Cubic Li3SrGaTe4 from first principles

The formula and the starting structure were drawn at random, so another structure may well be more stable.

How was it computed?
Structure relaxed by PBEsol in the program GPAW. Also run on that structure: G0W0@PBE (VASP). Relaxed separately: the machine-learned potential PET-OMAD-S and r2SCAN (VASP).

Computing times, on virtual CPUs of a shared server
Method | k-points | One run
PBEsol (GPAW) | 4×4×4 | 38 s on 2 CPUs
r2SCAN (VASP) | 4×4×4 | not given
HSE06 (VASP) | 2×2×2 | not given
G0W0@PBE (VASP) | 2×2×2 | not given
PET-OMAD-S | n/a | under 1 s on 1 CPU
One run is the wall time to compute the 9-atom cell from scratch, at fixed geometry with those k-points, plus any analysis of its bands, orbitals and charges, which differs between methods.

The G0W0@PBE gap is rough, as its k-mesh is coarse. Spin-orbit coupling is left out of the properties listed below, though the crystal holds Te.

Where are the atoms?
The crystal is cubic (P-43m). Its primitive cell in fractional coordinates:
a, b, c = 6.521, 6.521, 6.521 Å; α, β, γ = 90°, 90°, 90°
Li 0 0.5 0
Li 0.5 0 0
Li 0 0 0.5
Ga 0.5 0.5 0.5
Sr 0 0 0
Te 0.733 0.733 0.733
Te 0.267 0.733 0.267
Te 0.267 0.267 0.733
Te 0.733 0.267 0.267

Ga has 4 Te at 2.63 Å.

What does the calculation predict?
Band gap (eV): PBEsol gives 0.81, G0W0@PBE gives 2.05, r2SCAN gives 1.19
Formation energy (eV/atom): PBEsol gives −0.697, PET-OMAD-S gives −0.711
Volume per atom (Å³): PBEsol gives 30.80, PET-OMAD-S gives 30.79, r2SCAN gives 31.51
Bulk modulus (GPa): PBEsol gives 32, PET-OMAD-S gives 31
Harmonic-mean electron mass (m_e): PBEsol gives 0.268
Harmonic-mean hole mass (m_e): PBEsol gives 0.83
Shear modulus (GPa): PBEsol gives 10, PET-OMAD-S gives 6

In PBEsol the gap is direct; the valence edge is mainly Te p. Local-orbital BLYP in the program SIESTA disagrees on the volume per atom, giving 34.19 Å³.

What is known of its stability?
At 0 K, PBEsol finds no imaginary vibration at the zone centre.